Relaxed structures: P42/mnm MoO2(101) on F-43m AlSb(110)

4 cells of MoO2(101) on 4 of AlSb(110), with [1-1-1] along [1-1-2]; the film is strained by +1.9% and −4.2% in the plane and +1.6% along its normal. The learned potential PET-MAD placed the film on the substrate, for up to three pairs of terminations. DFT then relaxed up to 6 Å on each side of the interface, with the rest of the substrate held and the rest of the film rigid, and the same atoms of each slab alone.

The strained slab of P42/mnm MoO2(101) alone (40 Mo and 80 O atoms), relaxed in r2SCAN+rVV10:
120
Lattice="4.3594 6.1652 0 -13.0783 6.1652 0 0 0 25.6" pbc="T T F"
O -4.233 2.067 7.354
O -1.48 2.752 7.397
O 1.216 3.608 7.352
O -10.772 5.149 7.355
O -8.02 5.834 7.397
O -5.323 6.691 7.353
O -2.571 7.375 7.398
O -9.11 10.458 7.397
Mo -0.431 4.275 7.925
Mo -6.97 7.357 7.924
Mo -1.521 8.898 7.924
Mo -8.06 11.981 7.924
Mo -2.594 1.38 7.952
Mo -9.134 4.462 7.952
Mo -3.686 6.003 7.953
Mo -10.225 9.086 7.953
O -5.204 4.381 8.617
O 0.245 5.923 8.62
O -11.743 7.463 8.618
O -6.295 9.004 8.62
O -2.404 4.8 8.691
O 3.046 6.342 8.691
O -8.944 7.883 8.691
O -3.494 9.424 8.692
O -0.33 3.32 9.634
O -6.869 6.402 9.634
O -1.42 7.944 9.634
O -7.959 11.026 9.634
O -2.973 2.159 9.688
O 2.476 3.702 9.688
O -9.512 5.242 9.688
O -4.063 6.784 9.688
Mo 1.128 2.283 10.466
Mo -2.121 3.82 10.478
Mo -5.412 5.366 10.466
Mo 3.328 5.362 10.478
Mo -8.66 6.903 10.478
Mo 0.038 6.907 10.466
Mo -3.211 8.444 10.478
Mo -6.501 9.99 10.466
O -0.106 0.818 11.047
O -6.645 3.9 11.047
O -1.196 5.442 11.047
O -7.735 8.524 11.047
O -3.886 4.403 11.076
O 1.563 5.944 11.077
O -10.425 7.486 11.077
O -4.976 9.026 11.077
O -1.445 2.884 12.072
O 1.31 3.402 12.094
O -7.984 5.967 12.072
O -5.229 6.485 12.094
O -2.535 7.508 12.072
O 0.22 8.026 12.094
O -9.074 10.591 12.072
O -6.32 11.109 12.094
Mo 0.073 1.94 12.693
Mo -3.196 3.482 12.693
Mo -6.466 5.023 12.693
Mo 2.253 5.024 12.693
Mo -9.735 6.565 12.693
Mo -1.017 6.564 12.693
Mo -4.286 8.106 12.693
Mo -7.556 9.646 12.693
O -2.366 5.156 13.443
O 3.083 6.697 13.443
O -8.906 8.238 13.443
O -3.456 9.78 13.443
O -5.004 3.945 13.516
O 0.446 5.486 13.516
O -11.543 7.027 13.516
O -6.093 8.569 13.516
O -3.001 2.481 14.423
O 2.448 4.022 14.423
O -9.54 5.564 14.423
O -4.091 7.105 14.423
O -0.205 2.856 14.491
O -6.744 5.939 14.491
O -1.294 7.48 14.491
O -7.834 10.562 14.491
Mo -1.555 1.496 15.266
Mo -4.795 2.902 15.271
Mo 0.655 4.443 15.271
Mo -8.094 4.579 15.266
Mo -11.334 5.984 15.271
Mo -2.645 6.12 15.266
Mo -5.884 7.526 15.271
Mo -9.184 9.203 15.266
O 0.007 0.531 15.866
O -6.533 3.614 15.866
O -3.823 4.559 15.851
O -1.083 5.155 15.866
O 1.626 6.101 15.851
O -10.362 7.642 15.851
O -7.622 8.238 15.866
O -4.913 9.183 15.851
O -1.469 2.597 16.956
O 1.244 3.503 16.965
O -8.008 5.68 16.956
O -5.295 6.586 16.965
O -2.558 7.221 16.956
O 0.154 8.127 16.965
O -9.098 10.304 16.956
O -6.385 11.21 16.965
Mo -5.923 2.804 17.482
Mo -0.473 4.345 17.482
Mo -3.677 5.565 17.458
Mo -12.462 5.886 17.482
Mo 1.772 7.107 17.458
Mo -7.012 7.427 17.482
Mo -10.216 8.648 17.458
Mo -4.767 10.189 17.458
O -4.949 4.218 18.19
O 0.5 5.759 18.19
O -11.488 7.3 18.19
O -6.039 8.842 18.19
O -2.188 4.872 18.319
O 3.261 6.414 18.319
O -8.728 7.955 18.319
O -3.278 9.496 18.319
